Relaxed surfaces of NbC2Y2 (P-3m1)

Miller indices refer to the conventional cell with roughly a = 3.4 Å, c = 8.5 Å. A slab's termination, or an adsorbate's site, needn't be the most stable one. Unless it was free, the lattice is the bulk crystal's, which may come from another functional.

A (0001) slab (4 C, 2 Nb and 4 Y atoms), relaxed in r2SCAN+rVV10:
10
Lattice="3.3699 0 0 -1.685 2.9184 0 0 0 29.2235" pbc="T T F"
Y 0 1.946 7.658
C 1.685 0.973 9.027
Nb 0 0 10.275
C 0 1.946 11.526
Y 1.685 0.973 12.904
Y 0 1.946 16.319
C 1.685 0.973 17.698
Nb 0 0 18.948
C 0 1.946 20.197
Y 1.685 0.973 21.565

A (01-13) slab (12 C, 6 Nb and 12 Y atoms), relaxed in r2SCAN+rVV10:
30
Lattice="3.3699 0 0 -1.685 12.3167 0 0 0 26.566" pbc="T T F"
Y 0 3.057 7.622
C 1.685 1.477 8.052
Y 1.685 9.158 8.416
Nb 0 0.07 8.5
C 0 10.773 8.459
Y 1.685 5.277 9.661
C 0 3.628 9.984
Nb 1.685 2.102 10.302
C 0 0.463 10.509
Y 0 11.047 10.845
Y 0 7.366 11.716
C 1.685 5.703 12.028
Nb 0 4.141 12.249
C 1.685 2.589 12.502
Y 0 0.913 12.823
Y 1.685 9.46 13.743
C 0 7.784 14.064
Nb 1.685 6.232 14.316
C 0 4.67 14.538
Y 1.685 3.007 14.85
Y 0 11.643 15.72
C 1.685 9.91 16.057
Nb 0 8.27 16.264
C 1.685 6.745 16.581
Y 0 5.095 16.905
Nb 1.685 10.303 18.066
C 0 11.917 18.107
Y 0 1.215 18.15
C 0 8.895 18.514
Y 1.685 7.316 18.944

A (10-14) slab (12 C, 6 Nb and 12 Y atoms), relaxed in r2SCAN+rVV10 with the first 18 atoms held:
30
Lattice="3.3699 0 0 0 14.5369 0 0 0 30.5392" pbc="T T F"
C 0 2.781 12.503
Nb 0 0.475 12.661
C 0 12.707 12.819
Y 0 10.32 12.867
C 1.685 0.437 14.242
Y 1.685 2.824 14.193
Nb 1.685 12.668 14.4
Y 1.685 7.976 14.607
C 1.685 10.363 14.558
Y 0 0.48 15.933
C 0 12.63 15.981
Nb 0 10.325 16.139
Y 0 5.632 16.346
C 0 8.019 16.297
C 1.685 10.287 17.72
Y 1.685 12.673 17.672
Nb 1.685 7.981 17.878
C 1.685 5.676 18.037
Y 1.685 3.464 8.089
Y 0 0.566 9.265
C 0 2.987 9.55
C 1.685 0.517 11.045
Nb 1.685 2.591 11.1
Y 1.685 12.689 11.105
Nb 0 5.865 19.439
Y 0 10.304 19.434
C 0 7.94 19.494
C 1.685 5.469 20.989
Y 1.685 7.89 21.274
Y 0 4.993 22.45

A (01-12) slab (12 C, 6 Nb and 12 Y atoms), relaxed in r2SCAN+rVV10:
30
Lattice="3.3699 0 0 0 10.4458 0 0 0 27.6891" pbc="T T F"
Y 1.685 5.647 7.473
C 0 7.213 7.834
Y 1.685 1.457 7.855
C 0 10.253 7.998
Nb 1.685 8.794 8.179
Y 0 7.023 10.235
C 1.685 8.789 10.221
C 1.685 1.541 10.295
Y 0 3.238 10.267
Nb 0 10.44 10.319
C 0 0.044 12.553
Nb 1.685 1.614 12.587
Y 1.685 8.785 12.593
C 0 3.174 12.696
Y 1.685 4.839 12.763
Y 0 0.053 14.927
C 1.685 1.718 14.993
Nb 0 3.279 15.102
C 1.685 4.848 15.136
Y 0 6.554 15.096
Y 1.685 1.654 17.422
C 0 3.352 17.394
Nb 1.685 4.899 17.371
C 0 6.55 17.468
Y 1.685 8.315 17.454
Nb 0 6.544 19.51
C 1.685 5.085 19.691
Y 0 3.435 19.834
C 1.685 8.125 19.855
Y 0 9.691 20.216
